Relaxed structures from a DFT study of the bcc Mo(001) / 15.1 O atoms per nm² / bcc Mo(001) junction

They can include metastable forms and reference structures, such as a clean host or a free molecule. Learned potentials proposed many of the starting structures, and made any amorphous part.

The stack (Mo88O9), relaxed in r2SCAN under constraints:
97
Lattice="7.0454 0 0 2.8182 8.4545 0 0 0 37" pbc="T T F"
Mo 4.932 0.705 6.5
Mo 0.705 2.114 6.5
Mo 3.523 3.523 6.5
Mo 6.341 4.932 6.5
Mo 2.114 6.341 6.5
Mo 4.932 7.75 6.5
Mo 0 0 8.075
Mo 2.818 1.409 8.075
Mo 5.636 2.818 8.075
Mo 1.409 4.227 8.075
Mo 4.227 5.636 8.075
Mo 7.045 7.045 8.075
Mo 4.932 0.705 9.651
Mo 0.705 2.114 9.651
Mo 3.523 3.523 9.651
Mo 6.341 4.932 9.651
Mo 2.114 6.341 9.651
Mo 4.932 7.75 9.651
Mo 2.812 1.411 11.215
Mo 5.634 2.823 11.233
Mo 1.412 4.226 11.238
Mo 4.225 5.636 11.236
Mo 7.049 7.041 11.234
Mo 2.825 8.451 11.213
Mo 4.93 0.703 12.82
Mo 7.754 2.137 12.788
Mo 3.526 3.542 12.788
Mo 6.342 4.934 12.839
Mo 2.109 6.323 12.79
Mo 4.929 7.727 12.786
Mo 7.043 0.004 14.283
Mo 2.828 1.395 14.289
Mo 5.631 2.803 14.42
Mo 4.217 5.642 14.441
Mo 7.057 7.063 14.443
Mo 1.415 4.216 14.452
Mo 7.636 2.101 15.949
Mo 3.546 3.417 15.898
Mo 9.151 6.426 15.904
Mo 4.993 7.745 15.947
Mo 6.342 4.942 16.018
Mo 4.941 0.723 16.082
O 6.978 0.023 16.346
O 2.931 1.363 16.352
Mo 5.704 3.174 17.759
O 3.627 3.699 17.946
Mo 7.008 6.774 17.876
O 4.834 0.263 17.981
O 7.597 2.377 17.979
O 2.074 6.165 17.959
O 5.077 7.509 17.983
Mo 8.19 4.331 18.236
Mo 4.513 5.561 18.233
O 6.965 0.04 19.634
O 3.006 1.355 19.624
Mo 4.942 0.662 19.906
Mo 6.349 4.952 19.94
Mo 7.591 2.127 20.008
Mo 3.533 3.462 19.99
Mo 2.149 6.392 19.998
Mo 5.001 7.755 20.003
Mo 5.637 2.804 21.546
Mo 1.431 4.217 21.497
Mo 4.221 5.637 21.512
Mo 7.057 7.066 21.54
Mo 0.007 0.004 21.695
Mo 2.83 1.412 21.676
Mo 6.345 4.936 23.122
Mo 4.933 0.709 23.159
Mo 7.752 2.129 23.165
Mo 3.516 3.538 23.152
Mo 2.127 6.332 23.15
Mo 4.939 7.741 23.167
Mo 5.639 2.825 24.726
Mo 1.414 4.231 24.717
Mo 4.233 5.636 24.719
Mo 7.053 7.043 24.727
Mo 2.816 1.415 24.751
Mo 2.83 8.452 24.754
Mo 4.936 0.707 26.307
Mo 0.709 2.116 26.307
Mo 3.527 3.525 26.307
Mo 6.345 4.934 26.307
Mo 2.118 6.343 26.307
Mo 4.936 7.752 26.307
Mo 0.004 0.002 27.882
Mo 2.822 1.411 27.882
Mo 5.641 2.82 27.882
Mo 1.413 4.229 27.882
Mo 4.231 5.639 27.882
Mo 7.05 7.048 27.882
Mo 4.936 0.707 29.458
Mo 0.709 2.116 29.458
Mo 3.527 3.525 29.458
Mo 6.345 4.934 29.458
Mo 2.118 6.343 29.458
Mo 4.936 7.752 29.458

The stack (Mo88O9), relaxed in r2SCAN under constraints:
97
Lattice="7.0454 0 0 2.8182 8.4545 0 0 0 37" pbc="T T F"
Mo 4.932 0.705 6.5
Mo 0.705 2.114 6.5
Mo 3.523 3.523 6.5
Mo 6.341 4.932 6.5
Mo 2.114 6.341 6.5
Mo 4.932 7.75 6.5
Mo 0 0 8.075
Mo 2.818 1.409 8.075
Mo 5.636 2.818 8.075
Mo 1.409 4.227 8.075
Mo 4.227 5.636 8.075
Mo 7.045 7.045 8.075
Mo 4.932 0.705 9.651
Mo 0.705 2.114 9.651
Mo 3.523 3.523 9.651
Mo 6.341 4.932 9.651
Mo 2.114 6.341 9.651
Mo 4.932 7.75 9.651
Mo 2.812 1.413 11.206
Mo 5.635 2.823 11.231
Mo 1.411 4.229 11.24
Mo 4.229 5.634 11.238
Mo 7.049 7.041 11.23
Mo 2.826 8.45 11.202
Mo 4.93 0.707 12.799
Mo 7.748 2.127 12.793
Mo 3.512 3.536 12.806
Mo 6.342 4.934 12.836
Mo 2.124 6.33 12.808
Mo 4.936 7.739 12.791
Mo 0.004 0.002 14.265
Mo 2.827 1.411 14.284
Mo 5.634 2.802 14.413
Mo 4.218 5.635 14.446
Mo 7.054 7.064 14.417
Mo 1.428 4.214 14.461
Mo 7.589 2.125 15.948
Mo 3.53 3.461 15.969
Mo 6.346 4.95 16.018
Mo 2.147 6.39 15.959
Mo 4.999 7.754 15.954
Mo 4.938 0.656 16.05
O 6.963 0.037 16.326
O 3.004 1.353 16.337
Mo 8.186 4.331 17.716
Mo 4.512 5.56 17.722
O 4.832 0.262 17.975
O 7.596 2.377 17.976
O 3.632 3.697 18.01
O 2.07 6.163 17.997
O 5.074 7.509 17.973
Mo 7.005 6.773 18.08
Mo 5.704 3.174 18.203
O 6.978 0.022 19.606
O 2.927 1.363 19.599
Mo 4.94 0.722 19.873
Mo 6.341 4.942 19.936
Mo 7.639 2.1 20.005
Mo 9.149 6.424 20.049
Mo 4.991 7.743 20.008
Mo 3.544 3.416 20.057
Mo 5.63 2.802 21.532
Mo 1.415 4.215 21.501
Mo 4.216 5.641 21.513
Mo 7.056 7.062 21.51
Mo 7.041 0.003 21.669
Mo 2.827 1.394 21.664
Mo 4.93 0.701 23.134
Mo 6.341 4.932 23.115
Mo 7.753 2.136 23.164
Mo 3.525 3.54 23.165
Mo 2.109 6.322 23.163
Mo 4.929 7.725 23.166
Mo 2.813 1.41 24.74
Mo 5.635 2.822 24.721
Mo 1.413 4.225 24.717
Mo 4.226 5.635 24.719
Mo 7.049 7.039 24.721
Mo 2.825 8.45 24.742
Mo 4.933 0.703 26.303
Mo 0.706 2.112 26.303
Mo 3.524 3.521 26.303
Mo 6.342 4.93 26.303
Mo 2.115 6.339 26.303
Mo 4.933 7.749 26.303
Mo 2.819 1.408 27.879
Mo 5.637 2.817 27.879
Mo 1.41 4.226 27.879
Mo 4.228 5.635 27.879
Mo 7.046 7.044 27.879
Mo 2.819 8.453 27.879
Mo 4.933 0.703 29.454
Mo 0.706 2.112 29.454
Mo 3.524 3.521 29.454
Mo 6.342 4.93 29.454
Mo 2.115 6.339 29.454
Mo 4.933 7.749 29.454

The stack (Mo82O9), relaxed in r2SCAN under constraints:
91
Lattice="7.0454 0 0 2.8182 8.4545 0 0 0 37" pbc="T T F"
Mo 4.932 0.705 6.5
Mo 0.705 2.114 6.5
Mo 3.523 3.523 6.5
Mo 6.341 4.932 6.5
Mo 2.114 6.341 6.5
Mo 4.932 7.75 6.5
Mo 0 0 8.075
Mo 2.818 1.409 8.075
Mo 5.636 2.818 8.075
Mo 1.409 4.227 8.075
Mo 4.227 5.636 8.075
Mo 7.045 7.045 8.075
Mo 4.932 0.705 9.651
Mo 0.705 2.114 9.651
Mo 3.523 3.523 9.651
Mo 6.341 4.932 9.651
Mo 2.114 6.341 9.651
Mo 4.932 7.75 9.651
Mo 2.809 1.416 11.222
Mo 5.635 2.826 11.24
Mo 1.418 4.233 11.244
Mo 4.231 5.637 11.207
Mo 7.046 7.042 11.219
Mo 2.824 8.451 11.2
Mo 4.935 0.715 12.812
Mo 7.75 2.123 12.8
Mo 3.511 3.536 12.796
Mo 6.345 4.923 12.843
Mo 2.124 6.332 12.799
Mo 4.932 7.734 12.796
Mo 7.051 0.025 14.267
Mo 2.837 1.405 14.341
Mo 4.222 5.656 14.289
Mo 7.078 7.059 14.353
Mo 5.622 2.817 14.457
Mo 1.422 4.206 14.487
Mo 7.565 2.171 15.949
Mo 3.516 3.327 15.941
Mo 9.072 6.384 15.987
Mo 5.211 7.795 16.022
Mo 4.983 0.537 16.129
Mo 6.33 5.06 16.12
O 4.303 5.969 16.345
O 9.849 8.44 16.314
O 3.085 1.292 16.423
Mo 8.202 4.342 17.75
O 7.641 2.372 17.985
O 3.699 3.748 18.008
O 2.113 6.173 18.04
O 5.003 0.366 18.118
O 5.175 7.555 18.1
Mo 5.744 3.127 18.218
Mo 7.119 6.841 18.2
Mo 4.555 5.617 18.432
O 2.751 1.446 19.644
Mo 0.776 2.15 20.03
Mo 6.413 4.926 20.04
Mo 4.97 0.744 20.06
Mo 3.633 3.475 20.05
Mo 2.166 6.317 20.121
Mo 5.05 7.794 20.101
Mo 0.057 0.015 21.54
Mo 5.702 2.809 21.558
Mo 1.489 4.232 21.562
Mo 4.281 5.655 21.576
Mo 7.119 7.075 21.55
Mo 2.884 1.422 21.711
Mo 5.006 0.716 23.192
Mo 0.767 2.125 23.2
Mo 3.594 3.54 23.187
Mo 6.41 4.945 23.166
Mo 2.192 6.353 23.208
Mo 5 7.756 23.205
Mo 0.069 0.012 24.748
Mo 2.888 1.421 24.748
Mo 5.706 2.83 24.748
Mo 1.478 4.239 24.748
Mo 4.297 5.648 24.748
Mo 7.115 7.058 24.748
Mo 5.001 0.717 26.323
Mo 0.774 2.126 26.323
Mo 3.592 3.535 26.323
Mo 6.41 4.944 26.323
Mo 2.183 6.353 26.323
Mo 5.001 7.762 26.323
Mo 0.069 0.012 27.899
Mo 2.888 1.421 27.899
Mo 5.706 2.83 27.899
Mo 1.478 4.239 27.899
Mo 4.297 5.648 27.899
Mo 7.115 7.058 27.899

The stack (Mo81O9), relaxed in r2SCAN under constraints:
90
Lattice="7.0454 0 0 2.8182 8.4545 0 0 0 37" pbc="T T F"
Mo 4.932 0.705 6.5
Mo 0.705 2.114 6.5
Mo 3.523 3.523 6.5
Mo 6.341 4.932 6.5
Mo 2.114 6.341 6.5
Mo 4.932 7.75 6.5
Mo 0 0 8.075
Mo 2.818 1.409 8.075
Mo 5.636 2.818 8.075
Mo 1.409 4.227 8.075
Mo 4.227 5.636 8.075
Mo 7.045 7.045 8.075
Mo 4.932 0.705 9.651
Mo 0.705 2.114 9.651
Mo 3.523 3.523 9.651
Mo 6.341 4.932 9.651
Mo 2.114 6.341 9.651
Mo 4.932 7.75 9.651
Mo 2.821 1.413 11.235
Mo 5.651 2.825 11.187
Mo 1.41 4.229 11.193
Mo 4.228 5.631 11.197
Mo 7.03 7.037 11.19
Mo 2.819 8.451 11.233
Mo 4.93 0.705 12.829
Mo 0.709 2.124 12.832
Mo 3.513 3.516 12.813
Mo 6.336 4.932 12.809
Mo 2.123 6.33 12.817
Mo 4.933 7.753 12.808
Mo 5.614 2.794 14.265
Mo 1.43 4.216 14.269
Mo 4.2 5.658 14.275
Mo 7.056 7.077 14.287
Mo 0.023 0.009 14.438
Mo 2.822 1.387 14.471
Mo 4.991 0.675 16.011
Mo 3.507 3.418 15.973
Mo 4.874 7.677 16.042
Mo 0.776 2.099 16.134
Mo 9.154 6.544 16.067
O 5.512 2.726 16.329
O 1.595 4.23 16.338
O 3.991 5.697 16.286
O 7.142 7.206 16.317
Mo 2.55 1.368 17.912
O 3.386 3.292 18.046
Mo 0.056 0.154 18.101
O 5.014 0.831 18.084
O 9.24 6.663 18.098
O 4.818 7.834 18.08
O 6.561 4.586 18.164
Mo 5.921 2.703 18.441
Mo 1.381 3.898 18.436
Mo 2.131 6.281 20.022
Mo 5.036 0.674 20.141
Mo 0.766 2.021 20.051
Mo 3.53 3.432 20.118
Mo 4.984 7.738 20.117
Mo 6.424 4.793 20.153
Mo 4.268 5.553 21.55
Mo 2.89 1.321 21.572
Mo 5.678 2.737 21.594
Mo 1.464 4.162 21.591
Mo 7.089 6.963 21.561
Mo 2.879 8.34 21.55
Mo 4.974 0.606 23.202
Mo 0.754 2.032 23.169
Mo 3.587 3.447 23.204
Mo 6.399 4.869 23.214
Mo 2.169 6.256 23.183
Mo 4.978 7.662 23.209
Mo 2.871 1.326 24.742
Mo 5.69 2.735 24.742
Mo 1.462 4.144 24.742
Mo 4.281 5.553 24.742
Mo 7.099 6.962 24.742
Mo 2.871 8.371 24.742
Mo 4.985 0.621 26.317
Mo 0.758 2.03 26.317
Mo 3.576 3.439 26.317
Mo 6.394 4.848 26.317
Mo 2.167 6.257 26.317
Mo 4.985 7.666 26.317
Mo 2.871 1.326 27.893
Mo 5.69 2.735 27.893
Mo 1.462 4.144 27.893
Mo 4.281 5.553 27.893
Mo 7.099 6.962 27.893
Mo 2.871 8.371 27.893

The stack (Mo82O9), relaxed in r2SCAN under constraints:
91
Lattice="7.0454 0 0 2.8182 8.4545 0 0 0 37" pbc="T T F"
Mo 4.932 0.705 6.5
Mo 0.705 2.114 6.5
Mo 3.523 3.523 6.5
Mo 6.341 4.932 6.5
Mo 2.114 6.341 6.5
Mo 4.932 7.75 6.5
Mo 0 0 8.075
Mo 2.818 1.409 8.075
Mo 5.636 2.818 8.075
Mo 1.409 4.227 8.075
Mo 4.227 5.636 8.075
Mo 7.045 7.045 8.075
Mo 4.932 0.705 9.651
Mo 0.705 2.114 9.651
Mo 3.523 3.523 9.651
Mo 6.341 4.932 9.651
Mo 2.114 6.341 9.651
Mo 4.932 7.75 9.651
Mo 2.804 1.405 11.199
Mo 5.64 2.816 11.222
Mo 1.414 4.234 11.235
Mo 4.242 5.645 11.185
Mo 7.048 7.05 11.201
Mo 2.823 8.451 11.195
Mo 4.928 0.691 12.825
Mo 0.715 2.113 12.803
Mo 3.513 3.527 12.826
Mo 6.352 4.948 12.822
Mo 9.146 6.338 12.813
Mo 4.934 7.749 12.817
Mo 7.029 0.011 14.265
Mo 2.84 1.44 14.321
Mo 5.659 2.836 14.343
Mo 4.217 5.634 14.258
Mo 7.084 7.033 14.311
Mo 1.419 4.217 14.47
Mo 4.987 0.901 16.046
Mo 7.536 2.067 15.978
Mo 3.651 3.501 16.014
Mo 2.136 6.24 15.973
Mo 6.313 4.832 16.102
O 6.863 0.07 16.293
O 4.154 5.541 16.33
O 3.002 1.539 16.413
O 7.353 7.189 16.373
Mo 8.153 4.164 17.774
O 0.759 2.101 18.044
O 4.859 1.05 18.146
O 3.813 3.68 18.091
O 9.045 6.025 18.058
O 5.239 7.517 18.094
Mo 5.752 2.969 18.215
Mo 4.577 5.578 18.439
Mo 7.074 6.672 18.424
Mo 2.745 1.254 18.588
Mo 0.779 2.009 20.144
Mo 3.564 3.416 20.125
Mo 6.405 4.82 20.113
Mo 5.017 7.65 20.139
Mo 4.935 0.613 20.155
Mo 2.158 6.206 20.153
Mo 5.673 2.68 21.605
Mo 1.469 4.11 21.637
Mo 4.267 5.512 21.637
Mo 7.106 6.944 21.629
Mo 2.859 8.33 21.615
Mo 2.872 1.291 21.667
Mo 3.575 3.405 23.237
Mo 6.383 4.815 23.228
Mo 4.977 7.632 23.235
Mo 4.977 0.583 23.256
Mo 0.749 1.996 23.257
Mo 2.173 6.221 23.265
Mo 2.868 1.289 24.797
Mo 5.686 2.698 24.797
Mo 1.458 4.107 24.797
Mo 4.277 5.516 24.797
Mo 7.095 6.926 24.797
Mo 2.868 8.335 24.797
Mo 4.981 0.585 26.372
Mo 0.754 1.994 26.372
Mo 3.572 3.403 26.372
Mo 6.39 4.812 26.372
Mo 2.163 6.221 26.372
Mo 4.981 7.63 26.372
Mo 2.868 1.289 27.948
Mo 5.686 2.698 27.948
Mo 1.458 4.107 27.948
Mo 4.277 5.516 27.948
Mo 7.095 6.926 27.948
Mo 2.868 8.335 27.948

The stack (Mo82O9), relaxed in r2SCAN under constraints:
91
Lattice="7.0454 0 0 2.8182 8.4545 0 0 0 37" pbc="T T F"
Mo 4.932 0.705 6.5
Mo 0.705 2.114 6.5
Mo 3.523 3.523 6.5
Mo 6.341 4.932 6.5
Mo 2.114 6.341 6.5
Mo 4.932 7.75 6.5
Mo 0 0 8.075
Mo 2.818 1.409 8.075
Mo 5.636 2.818 8.075
Mo 1.409 4.227 8.075
Mo 4.227 5.636 8.075
Mo 7.045 7.045 8.075
Mo 4.932 0.705 9.651
Mo 0.705 2.114 9.651
Mo 3.523 3.523 9.651
Mo 6.341 4.932 9.651
Mo 2.114 6.341 9.651
Mo 4.932 7.75 9.651
Mo 7.043 0.005 11.211
Mo 2.822 1.407 11.21
Mo 5.633 2.825 11.201
Mo 8.45 4.231 11.212
Mo 4.232 5.634 11.218
Mo 7.047 7.04 11.209
Mo 4.934 0.709 12.788
Mo 7.747 2.13 12.823
Mo 3.53 3.536 12.821
Mo 6.334 4.923 12.798
Mo 9.146 6.329 12.824
Mo 4.933 7.723 12.823
Mo 0.013 0.007 14.329
Mo 2.822 1.396 14.323
Mo 5.592 2.828 14.314
Mo 8.441 4.225 14.335
Mo 4.244 5.654 14.348
Mo 7.093 7.045 14.33
Mo 3.261 3.223 15.981
Mo 6.342 5.014 16.041
Mo 5.014 0.636 16.073
Mo 2.349 6.628 16.111
Mo 4.873 8.003 16.13
Mo 0.731 1.768 16.232
O 5.296 2.959 16.362
O 8.262 3.805 16.372
O 4.419 5.974 16.354
O 7.383 6.984 16.363
O 4.936 0.826 18.148
O 3.281 3.363 18.1
O 6.46 4.659 18.154
O 2.293 6.556 18.156
O 4.831 7.887 18.191
Mo 0.041 0.125 18.288
Mo 2.569 1.39 18.373
Mo 5.831 2.703 18.495
Mo 1.32 3.926 18.505
Mo 2.118 6.284 20.105
Mo 4.972 0.684 20.208
Mo 0.696 2.057 20.154
Mo 3.479 3.44 20.182
Mo 6.347 4.823 20.215
Mo 4.949 7.737 20.229
Mo 2.833 1.34 21.648
Mo 4.219 5.567 21.638
Mo 7.049 6.976 21.64
Mo 2.827 8.361 21.642
Mo 5.629 2.758 21.664
Mo 1.404 4.183 21.665
Mo 4.921 0.622 23.281
Mo 0.706 2.049 23.255
Mo 3.54 3.47 23.278
Mo 6.35 4.884 23.293
Mo 2.118 6.271 23.265
Mo 4.924 7.672 23.294
Mo 2.819 1.342 24.824
Mo 5.638 2.751 24.824
Mo 1.41 4.16 24.824
Mo 4.228 5.569 24.824
Mo 7.047 6.978 24.824
Mo 2.819 8.387 24.824
Mo 4.933 0.638 26.399
Mo 0.706 2.047 26.399
Mo 3.524 3.456 26.399
Mo 6.342 4.865 26.399
Mo 2.115 6.274 26.399
Mo 4.933 7.683 26.399
Mo 2.819 1.342 27.975
Mo 5.638 2.751 27.975
Mo 1.41 4.16 27.975
Mo 4.228 5.569 27.975
Mo 7.047 6.978 27.975
Mo 2.819 8.387 27.975

The stack (Mo83O9), relaxed in r2SCAN under constraints:
92
Lattice="7.0454 0 0 2.8182 8.4545 0 0 0 37" pbc="T T F"
Mo 4.932 0.705 6.5
Mo 0.705 2.114 6.5
Mo 3.523 3.523 6.5
Mo 6.341 4.932 6.5
Mo 2.114 6.341 6.5
Mo 4.932 7.75 6.5
Mo 0 0 8.075
Mo 2.818 1.409 8.075
Mo 5.636 2.818 8.075
Mo 1.409 4.227 8.075
Mo 4.227 5.636 8.075
Mo 7.045 7.045 8.075
Mo 4.932 0.705 9.651
Mo 0.705 2.114 9.651
Mo 3.523 3.523 9.651
Mo 6.341 4.932 9.651
Mo 2.114 6.341 9.651
Mo 4.932 7.75 9.651
Mo 0.009 -0.001 11.226
Mo 2.814 1.411 11.214
Mo 5.634 2.823 11.236
Mo 1.417 4.229 11.216
Mo 4.229 5.646 11.214
Mo 7.046 7.049 11.222
Mo 4.949 0.715 12.83
Mo 7.738 2.101 12.814
Mo 3.524 3.524 12.771
Mo 6.327 4.923 12.831
Mo 2.124 6.339 12.785
Mo 4.927 7.738 12.808
Mo 2.848 1.411 14.313
Mo 1.428 4.231 14.339
Mo 4.22 5.66 14.319
Mo 7.091 7.058 14.342
Mo 0.015 0.024 14.374
Mo 5.632 2.846 14.456
Mo 3.434 3.358 15.916
Mo 8.945 6.16 15.881
Mo 7.659 2.329 15.96
Mo 5.287 7.777 16.028
Mo 5.008 0.612 16.111
Mo 6.392 5.044 16.108
O 3.084 1.28 16.385
O 4.463 5.943 16.353
O 0.156 0.307 16.455
O 7.653 2.421 18.019
O 3.603 3.754 18.01
O 2.304 6.184 17.991
O 5.203 1.221 18.056
Mo 5.736 3.199 18.099
O 5.304 7.515 18.1
Mo 8.281 4.328 18.205
Mo 7.198 6.775 18.237
Mo 4.537 5.598 18.428
Mo 9.454 8.274 18.553
O 2.824 1.394 19.686
Mo 4.862 0.757 20.054
Mo 0.698 2.083 20.058
Mo 3.512 3.468 20.073
Mo 6.37 4.885 20.115
Mo 2.117 6.263 20.143
Mo 4.959 7.746 20.095
Mo 5.617 2.752 21.618
Mo 1.405 4.155 21.638
Mo 4.218 5.591 21.629
Mo 7.022 7.019 21.621
Mo 9.845 8.41 21.628
Mo 2.778 1.377 21.768
Mo 4.919 0.658 23.223
Mo 7.729 2.068 23.232
Mo 3.504 3.481 23.244
Mo 6.324 4.884 23.229
Mo 2.104 6.294 23.226
Mo 4.91 7.701 23.242
Mo 2.798 1.36 24.801
Mo 5.616 2.77 24.801
Mo 8.434 4.179 24.801
Mo 4.207 5.588 24.801
Mo 7.025 6.997 24.801
Mo 9.843 8.406 24.801
Mo 4.912 0.656 26.376
Mo 7.73 2.065 26.376
Mo 3.502 3.474 26.376
Mo 6.321 4.883 26.376
Mo 9.139 6.292 26.376
Mo 4.912 7.701 26.376
Mo 2.798 1.36 27.952
Mo 5.616 2.77 27.952
Mo 8.434 4.179 27.952
Mo 4.207 5.588 27.952
Mo 7.025 6.997 27.952
Mo 9.843 8.406 27.952

The stack (Mo87O9), relaxed in r2SCAN under constraints:
96
Lattice="7.0454 0 0 2.8182 8.4545 0 0 0 37" pbc="T T F"
Mo 4.932 0.705 6.5
Mo 0.705 2.114 6.5
Mo 3.523 3.523 6.5
Mo 6.341 4.932 6.5
Mo 2.114 6.341 6.5
Mo 4.932 7.75 6.5
Mo 0 0 8.075
Mo 2.818 1.409 8.075
Mo 5.636 2.818 8.075
Mo 1.409 4.227 8.075
Mo 4.227 5.636 8.075
Mo 7.045 7.045 8.075
Mo 4.932 0.705 9.651
Mo 0.705 2.114 9.651
Mo 3.523 3.523 9.651
Mo 6.341 4.932 9.651
Mo 2.114 6.341 9.651
Mo 4.932 7.75 9.651
Mo 0 0.001 11.241
Mo 2.819 1.411 11.195
Mo 5.635 2.822 11.243
Mo 8.454 4.231 11.237
Mo 4.228 5.638 11.239
Mo 7.047 7.046 11.24
Mo 4.946 0.709 12.789
Mo 7.746 2.124 12.784
Mo 3.527 3.543 12.799
Mo 6.345 4.939 12.79
Mo 9.155 6.336 12.797
Mo 4.931 7.737 12.798
Mo 2.815 1.414 14.232
Mo 1.418 4.242 14.416
Mo 7.049 7.048 14.418
Mo 5.635 2.836 14.454
Mo 4.237 5.643 14.463
Mo 2.832 8.444 14.455
Mo 4.876 0.71 15.926
Mo 0.782 2.09 15.89
Mo 6.322 4.964 15.895
Mo 2.158 6.334 15.911
Mo 3.472 3.484 15.975
Mo 4.957 7.799 15.969
O 2.859 1.419 16.298
Mo 4.223 5.612 17.651
Mo 6.908 0.208 17.766
O 0.731 2.111 17.924
O 6.173 4.691 17.914
O 2.321 6.524 17.917
O 4.596 7.686 17.946
O 4.924 0.74 17.951
O 3.87 3.541 17.97
Mo 5.803 2.604 18.168
O 7.102 6.877 19.547
O 2.751 1.413 19.581
Mo 0.766 2.05 19.949
Mo 6.364 4.897 19.928
Mo 4.857 0.601 19.972
Mo 3.565 3.377 19.988
Mo 9.159 6.378 19.953
Mo 4.983 7.756 19.975
Mo 4.253 5.566 21.425
Mo 5.644 2.744 21.458
Mo 1.418 4.175 21.488
Mo 2.837 8.384 21.485
Mo 7.066 6.978 21.63
Mo 2.836 1.345 21.655
Mo 4.96 0.648 23.126
Mo 0.722 2.061 23.115
Mo 3.555 3.48 23.122
Mo 6.351 4.863 23.105
Mo 2.136 6.267 23.12
Mo 4.933 7.668 23.129
Mo 2.841 1.349 24.707
Mo 5.658 2.761 24.686
Mo 1.432 4.165 24.678
Mo 4.248 5.572 24.681
Mo 7.066 6.979 24.702
Mo 2.84 8.392 24.688
Mo 4.954 0.644 26.269
Mo 0.726 2.053 26.269
Mo 3.545 3.462 26.269
Mo 6.363 4.871 26.269
Mo 2.136 6.28 26.269
Mo 4.954 7.689 26.269
Mo 2.84 1.348 27.844
Mo 5.658 2.758 27.844
Mo 1.431 4.167 27.844
Mo 4.249 5.576 27.844
Mo 7.067 6.985 27.844
Mo 2.84 8.394 27.844
Mo 4.954 0.644 29.42
Mo 0.726 2.053 29.42
Mo 3.545 3.462 29.42
Mo 6.363 4.871 29.42
Mo 2.136 6.28 29.42
Mo 4.954 7.689 29.42

The stack (Mo87O9), relaxed in r2SCAN under constraints:
96
Lattice="7.0454 0 0 2.8182 8.4545 0 0 0 37" pbc="T T F"
Mo 4.932 0.705 6.5
Mo 0.705 2.114 6.5
Mo 3.523 3.523 6.5
Mo 6.341 4.932 6.5
Mo 2.114 6.341 6.5
Mo 4.932 7.75 6.5
Mo 0 0 8.075
Mo 2.818 1.409 8.075
Mo 5.636 2.818 8.075
Mo 1.409 4.227 8.075
Mo 4.227 5.636 8.075
Mo 7.045 7.045 8.075
Mo 4.932 0.705 9.651
Mo 0.705 2.114 9.651
Mo 3.523 3.523 9.651
Mo 6.341 4.932 9.651
Mo 2.114 6.341 9.651
Mo 4.932 7.75 9.651
Mo 2.813 1.415 11.201
Mo 5.633 2.825 11.238
Mo 8.455 4.233 11.24
Mo 4.229 5.638 11.245
Mo 7.05 7.041 11.229
Mo 2.824 8.451 11.212
Mo 4.936 0.703 12.792
Mo 7.742 2.129 12.783
Mo 3.519 3.538 12.795
Mo 6.345 4.934 12.845
Mo 2.119 6.326 12.802
Mo 4.931 7.73 12.79
Mo 2.811 1.406 14.245
Mo 0.002 0.006 14.297
Mo 7.05 7.065 14.407
Mo 5.633 2.812 14.463
Mo 8.448 4.222 14.451
Mo 4.205 5.639 14.49
Mo 7.736 2.078 15.92
Mo 3.491 3.447 15.905
Mo 4.895 0.759 16.006
Mo 9.15 6.383 15.952
Mo 5.081 7.722 15.978
Mo 6.386 4.977 16.091
O 6.757 0.017 16.34
O 2.861 1.356 16.306
O 4.97 1.134 17.923
O 7.634 2.391 17.923
Mo 5.672 3.057 17.924
O 3.546 3.692 17.923
Mo 8.198 4.357 17.922
Mo 4.502 5.567 17.923
O 2.409 6.058 17.923
O 4.881 7.58 17.923
O 6.757 0.017 19.506
O 2.86 1.356 19.541
Mo 4.895 0.759 19.841
Mo 6.386 4.977 19.756
Mo 7.737 2.077 19.926
Mo 3.491 3.447 19.942
Mo 9.15 6.383 19.895
Mo 5.082 7.721 19.869
Mo 5.634 2.812 21.384
Mo 8.448 4.222 21.396
Mo 4.206 5.639 21.357
Mo 7.051 7.065 21.439
Mo 0.003 0.006 21.549
Mo 2.812 1.406 21.602
Mo 6.346 4.934 23.002
Mo 2.119 6.326 23.044
Mo 4.936 0.703 23.055
Mo 7.742 2.129 23.063
Mo 3.52 3.538 23.051
Mo 4.931 7.73 23.057
Mo 2.813 1.415 24.646
Mo 5.633 2.825 24.608
Mo 8.455 4.233 24.606
Mo 4.229 5.638 24.601
Mo 7.05 7.041 24.617
Mo 2.824 8.451 24.634
Mo 4.932 0.705 26.195
Mo 0.705 2.114 26.195
Mo 3.523 3.523 26.195
Mo 6.341 4.932 26.195
Mo 2.114 6.341 26.195
Mo 4.932 7.75 26.195
Mo 0 0 27.77
Mo 2.818 1.409 27.77
Mo 5.636 2.818 27.77
Mo 1.409 4.227 27.77
Mo 4.227 5.636 27.77
Mo 7.046 7.045 27.77
Mo 4.932 0.705 29.346
Mo 0.705 2.114 29.346
Mo 3.523 3.523 29.346
Mo 6.341 4.932 29.346
Mo 2.114 6.341 29.346
Mo 4.932 7.75 29.346
